Relaxed point defects in In3AsP2 (Cc)

Each is one defect in a periodic cell, named by the atoms that it adds and removes. Nearby atoms may have rearranged, and its site needn't be the most stable one. Unless it was free, the lattice is the bulk crystal's, which may come from another functional.

One In vacancy (As10In29P20, net moment 1 μB), relaxed in r2SCAN+rVV10:
59
Lattice="-9.7123 0 6.8669 -8.5021 -6.312 -6.8702 26.7164 0 6.8735" pbc="T T T"
In -5.993 -5.226 -3.322
In 1.248 -5.207 -3.25
P 3.697 -5.265 -2.556
P -10.873 -5.148 -2.575
P -3.562 -5.244 -2.539
P -0.037 -3.228 -2.276
In 3.555 -5.289 -0.007
In 10.905 -5.271 0.015
In -10.939 -5.226 -0.008
In 7.347 -3.121 -0.028
In -3.361 -5.207 0.064
In -7.219 -3.133 0.058
In 3.703 -1.171 0.097
In -0.186 -3.375 0.432
As 6.066 -5.266 0.839
As -15.707 -5.287 0.911
As 13.42 -5.194 0.853
P -4.793 -3.188 0.875
P 2.393 -3.219 0.917
P 9.741 -3.169 0.912
P -1.209 -1.031 0.895
P 6.147 -1.046 0.896
As -8.488 -5.272 0.97
In -1.016 -4.904 2.978
In -12.039 -3.202 3.416
In -4.78 -3.187 3.432
In 17.093 -3.077 3.409
In -1.248 -0.96 3.447
In 13.425 -1.021 3.403
In 6.133 -5.23 3.466
In 13.425 -5.213 3.479
In 9.825 -3.274 3.473
In 2.53 -3.23 3.473
In 6.093 -1.032 3.471
As 15.959 -0.811 4.108
P 1.213 -5.256 4.297
P 8.545 -5.32 4.304
P -2.37 -3.096 4.274
P 4.939 -3.138 4.313
P 12.234 -3.115 4.303
As -6.032 -1.065 4.337
As 1.246 -1.077 4.326
P 19.468 -3.151 4.36
As 8.581 -1.149 4.499
In 8.562 -5.322 6.847
In 15.909 -1.027 6.783
In 12.215 -3.149 6.857
In 4.976 -3.035 6.867
In 23.101 -1.086 6.914
In 1.302 -1.093 6.951
As 8.484 -1.045 6.999
P 7.476 -3.109 7.659
P 14.641 -3.09 7.705
P 10.796 -1.138 7.675
P 3.748 -0.972 7.718
P 18.254 -1.072 7.818
In 10.866 -1.048 10.294
In 18.173 -1.174 10.415
As 13.369 -1.073 11.136
